Relaxed surfaces of Ba4Pt6O19 (I23)

Miller indices refer to the conventional cell with roughly a = 9.4 Å. A slab's termination, or an adsorbate's site, needn't be the most stable one. Unless it was free, the lattice is the bulk crystal's, which may come from another functional.

A (100) slab (12 Ba, 57 O and 18 Pt atoms), relaxed in r2SCAN:
87
Lattice="9.4013 0 0 0 9.4013 0 0 0 30.6976" pbc="T T F"
O 0.081 3.199 8.037
O 9.32 6.203 8.037
O 7.43 4.554 9.019
Pt 0 4.701 9.039
O 1.972 4.847 9.019
Ba 7.961 1.548 9.338
O 4.701 4.701 9.29
Ba 1.44 7.853 9.338
O 3.171 2.723 10.439
O 6.23 6.678 10.439
Pt 3.208 4.666 10.548
Pt 6.193 4.735 10.548
O 0 0 10.586
O 5.992 0.016 10.551
O 9.341 3.436 10.644
O 0.06 5.965 10.644
O 3.41 9.385 10.551
Pt 4.673 1.519 10.719
O 6.205 2.769 10.747
O 3.196 6.632 10.747
Pt 4.728 7.882 10.719
O 4.701 4.701 11.871
O 1.957 4.501 12.113
Pt 0 4.701 12.13
O 7.444 4.9 12.113
Ba 1.487 1.525 12.169
Ba 7.914 7.876 12.169
O 4.483 1.537 12.641
O 4.919 7.864 12.641
O 9.208 3.179 13.393
O 0.194 6.222 13.393
O 6.66 0.168 13.81
O 2.741 9.234 13.81
Pt 4.701 0 13.866
Ba 6.215 3.262 13.853
Ba 3.186 6.139 13.853
O 0 0 14.036
O 1.532 1.956 15.178
O 7.87 7.445 15.178
Pt 1.491 0 15.349
Pt 7.91 0 15.349
O 4.701 1.306 15.349
Pt 0 3.208 15.349
O 1.311 4.701 15.349
O 4.701 4.701 15.349
O 8.09 4.701 15.349
Pt 0 6.193 15.349
O 4.701 8.096 15.349
O 7.87 1.956 15.52
O 1.532 7.445 15.52
O 0 0 16.662
Pt 4.701 0 16.832
Ba 3.186 3.262 16.845
Ba 6.215 6.139 16.845
O 2.741 0.168 16.887
O 6.66 9.234 16.887
O 0.194 3.179 17.304
O 9.208 6.222 17.304
O 4.919 1.537 18.057
O 4.483 7.864 18.057
Ba 7.914 1.525 18.528
Ba 1.487 7.876 18.528
O 7.444 4.501 18.585
Pt 0 4.701 18.568
O 1.957 4.9 18.585
O 4.701 4.701 18.827
Pt 4.728 1.519 19.979
O 3.196 2.769 19.95
O 6.205 6.632 19.95
Pt 4.673 7.882 19.979
O 0 0 20.111
O 3.41 0.016 20.146
O 0.06 3.436 20.054
Pt 3.208 4.735 20.149
Pt 6.193 4.666 20.149
O 9.341 5.965 20.054
O 5.992 9.385 20.146
O 6.23 2.723 20.259
O 3.171 6.678 20.259
Ba 1.44 1.548 21.359
O 4.701 4.701 21.407
Ba 7.961 7.853 21.359
O 1.972 4.554 21.679
Pt 0 4.701 21.659
O 7.43 4.847 21.679
O 9.32 3.199 22.66
O 0.081 6.203 22.66

A (110) slab (8 Ba, 38 O and 12 Pt atoms), relaxed in r2SCAN with the first 24 atoms held:
58
Lattice="8.1418 0 0 -2.7139 7.6761 0 0 0 29.3183" pbc="T T F"
O 4.632 2.289 12.415
O 0 0 12.716
Ba 2.571 0 12.716
Ba -0.857 2.424 12.716
O 1.96 2.773 12.716
O 3.467 4.904 12.716
O 0.614 5.13 13.017
Pt 3.576 3.229 13.771
O 5.273 3.899 14.548
O 3.328 1.533 14.771
Ba 4.571 6.464 14.815
O 1.918 6.792 14.848
Pt 0.862 5.148 14.985
O 6.181 1.386 15.117
O -0.155 3.475 15.071
O -0.753 6.29 15.117
O 2.559 4.14 15.176
Pt 4.566 0.701 16.04
Pt 6.289 3.138 16.04
O -2.377 7.631 16.903
O 4.674 2.452 16.963
O 6.042 4.851 17.008
O 0.753 5.224 16.963
Pt -0.862 6.366 17.095
O -0.06 7.636 7.871
O -0.789 2.919 8.194
O 7.957 0.327 8.406
Pt 6.357 1.282 8.447
Ba 1.804 2.319 8.353
O 2.606 7.313 8.404
O 4.689 2.418 8.493
O 0.811 5.141 8.476
Pt 0.897 6.95 9.281
Pt -0.775 4.465 9.408
O 3.029 3.783 10.219
O -0.709 6.265 10.226
O 3.299 0.991 10.3
O 6.13 1.357 10.368
Pt 4.542 2.531 10.441
O 5.747 4.088 10.487
Ba 4.574 6.478 10.622
O 0.398 3.575 10.657
O 1.906 6.263 10.867
Pt 1.865 4.457 11.659
O 3.101 7.423 17.226
O 3.074 0.223 17.273
Ba 1.86 2.631 17.272
O -0.843 2.426 17.574
Pt 7.223 0.59 18.321
O 2.89 4.036 19.12
O -0.77 6.087 19.101
Ba 5.271 3.694 19.276
Ba 1.957 6.273 19.26
O 4.848 6.576 19.319
O 0.65 1.022 19.399
O 5.92 1.089 19.587
Pt -1.731 7.115 20.446
O -1.077 6.972 22.057

A (310) slab (16 Ba, 76 O and 24 Pt atoms), relaxed in r2SCAN with the first 49 atoms held:
116
Lattice="9.4013 0 0 -4.7007 14.8648 0 0 0 27.6918" pbc="T T F"
O 4.543 6.584 11.704
O -2.748 11.979 11.727
O 0.158 1.604 11.78
Ba 1.484 7.041 11.812
Pt 4.701 11.963 11.888
O 0 12.14 11.947
Ba 3.216 2.034 11.968
O 2.748 11.88 12.026
Pt 4.701 8.447 12.289
Pt 0 3.445 12.43
Pt -1.492 13.378 12.359
Pt 1.492 13.378 12.359
O 7.449 0.012 12.693
Ba -1.484 9.858 12.751
O 0 14.616 12.772
Pt 4.701 14.794 12.831
Ba 6.185 4.851 12.907
O 4.858 10.288 12.939
O -0.158 5.308 13.015
O -2.748 14.777 12.992
O 6.228 7.9 13.43
O 3.173 8.199 13.53
O 4.701 12.966 13.597
O 1.305 2.973 13.846
O 4.701 2.973 13.846
O 8.096 2.973 13.846
O 0 7.845 14.094
O -1.527 12.611 14.162
O 1.527 12.91 14.262
O -0.158 0.638 14.677
O 1.952 6.033 14.7
Ba 6.185 1.095 14.785
O 0.158 10.522 14.753
Pt 0 6.017 14.86
O 4.701 6.194 14.92
Ba 3.216 10.953 14.941
O 7.449 5.934 14.999
Pt 0 2.501 15.262
Pt 3.208 7.432 15.332
Pt 6.193 7.432 15.332
Pt 0 12.364 15.403
Ba 3.216 3.912 15.724
O 4.701 8.67 15.745
O -1.952 8.931 15.666
Pt 0 8.848 15.804
O 0.158 4.342 15.912
Ba -3.216 13.769 15.88
O 1.952 8.831 15.965
O -0.158 14.227 15.987
O 4.586 14.28 8.074
O 4.828 4.816 8.181
O 3.185 9.579 8.365
O 6.175 9.912 8.438
O -0.434 12.663 8.646
O 4.969 7.53 8.729
O 6.73 3.016 8.792
Ba -3.215 12.735 8.82
O 2.866 2.975 8.925
O 0.073 3.243 8.895
Pt 4.821 3.054 8.99
Ba -1.564 7.962 9.138
Pt 1.606 4.384 9.416
Pt 7.98 4.392 9.449
Pt 4.673 9.372 9.373
Pt -0.051 14.206 9.548
Ba 8.156 0.885 9.614
O 0.066 5.683 9.646
O 2.788 5.924 9.673
Pt 4.724 5.904 9.816
O 5.024 1.302 9.921
O 6.699 5.821 10.022
Ba 1.506 10.838 9.976
O 4.484 11.258 10.023
O 1.612 13.924 10.435
O 4.62 4.064 10.633
O -1.646 14.341 10.582
O -0.015 8.963 10.759
O 3.417 8.92 10.897
O 5.966 8.876 10.866
O 4.725 13.79 11.12
O 7.866 3.593 11.197
O 1.533 4.071 11.329
O 1.526 1.881 16.373
O 7.851 2.366 16.498
O 0.013 7.014 16.593
O -1.265 11.869 16.806
O 1.275 11.919 16.815
O 4.678 11.846 16.933
O 4.6 1.874 17.111
O 3.199 6.618 17.099
O 6.193 7.002 17.223
O 6.664 0.113 17.675
Ba 7.742 4.98 17.749
O -0.175 9.505 17.686
O 4.897 4.561 17.797
Ba 6.181 9.884 17.762
Pt 4.696 0.022 17.893
O 2.753 0.013 18.025
O 0.026 0.267 18.009
Pt 7.93 1.549 18.247
Pt 1.556 1.552 18.283
Pt -0.004 11.398 18.313
Pt 4.68 6.457 18.496
Ba 3.149 12.852 18.547
Ba 1.844 8.152 18.699
O 0.02 2.71 18.788
Pt 4.746 2.845 18.781
O 2.81 2.902 18.868
O 6.671 2.894 18.942
O 4.381 8.303 18.915
O 0.242 13.246 18.957
O 1.527 10.874 19.22
O -1.475 11.16 19.335
O 4.812 1.056 19.557
O 3.247 6.015 19.557
O 6.11 6.176 19.59

A (211) slab (12 Ba, 57 O and 18 Pt atoms), relaxed in r2SCAN with the first 32 atoms held:
87
Lattice="8.1418 0 0 0 13.2955 0 0 0 28.1454" pbc="T T F"
O 2.559 4.187 11.806
Pt 1.852 7.703 12.113
Pt 7.28 9.972 12.204
O 6.042 2.355 12.516
O 3.467 6.648 12.569
Pt 0.862 4.379 12.814
O 0.614 6.347 12.796
O 0.753 2.401 12.89
O 0.753 10.894 12.89
O 6.042 11.241 13.037
O 7.346 0.301 13.793
Ba 1.857 0 13.928
O 1.918 8.48 13.937
Pt 7.28 2.269 14.032
O 7.388 4.247 13.956
O 7.388 9.049 13.956
Ba 4.571 4.548 14.13
Ba 4.571 8.747 14.13
O 4.674 0 14.276
O 1.918 4.515 14.458
Pt 0.862 9.972 14.641
Pt 6.289 12.24 14.733
O 2.559 10.94 14.979
O 3.05 2.055 15.152
O 5.764 2.461 15.297
O 5.428 6.648 15.342
Ba 7.999 6.648 15.342
O 7.987 11.464 15.403
O 0.336 2.133 15.576
O 5.273 10.835 15.644
Pt 4.566 1.055 15.951
Pt 1.852 3.324 16.042
O 4.505 3.885 6.6
O 0.102 11.139 8.218
Pt 4.609 3.726 8.327
O 5.996 8.887 8.821
O 6.354 4.058 9.008
Pt 6.714 10.644 9.015
O 3.131 4.476 9.227
O 4.557 6.897 9.881
O 4.852 10.764 9.907
O 4.664 2.537 9.971
O 7.29 1.656 10.227
Pt 4.578 8.817 10.186
Ba 7.214 6.587 10.337
Ba 1.764 2.123 10.376
O 1.911 6.673 10.445
Ba 1.919 11.172 10.371
O 7.339 11.312 10.702
Pt 6.351 3.21 10.778
Pt 3.515 5.599 10.855
O 8.026 4.214 11.124
O 2.724 0.001 11.342
O 0.345 8.724 11.266
O 5.294 4.822 11.435
O 3.079 9.101 11.448
Ba 5.354 13.287 11.441
O 5.832 8.7 11.685
O 6.178 0.007 16.403
O 0.533 9.055 16.364
O 3.257 13.018 16.546
O 3.431 4.223 16.722
Pt 3.59 11.074 16.674
O 3.486 9.086 16.8
O 0.641 4.568 16.949
O 1.79 6.98 17.576
Ba 4.476 6.61 17.701
O 4.648 1.745 17.816
O 2.014 2.413 17.754
Pt 1.796 8.982 17.823
O 1.936 10.952 17.772
Ba 7.294 2.216 18.018
Ba 7.168 11.335 17.989
O 4.518 11.362 18.281
O 7.288 6.297 18.379
Pt 3.65 3.313 18.538
O 5.237 4.202 18.606
Pt 0.943 5.469 18.689
O 0.108 0.048 18.893
Ba 2.548 13.294 19.06
O 2.757 4.951 19.223
O 0.504 9.236 19.276
O 5.718 8.45 19.399
Pt 7.401 7.833 19.518
O 0.208 4.073 19.604
O 3.31 2.381 20.037
O 0.902 6.85 20.008
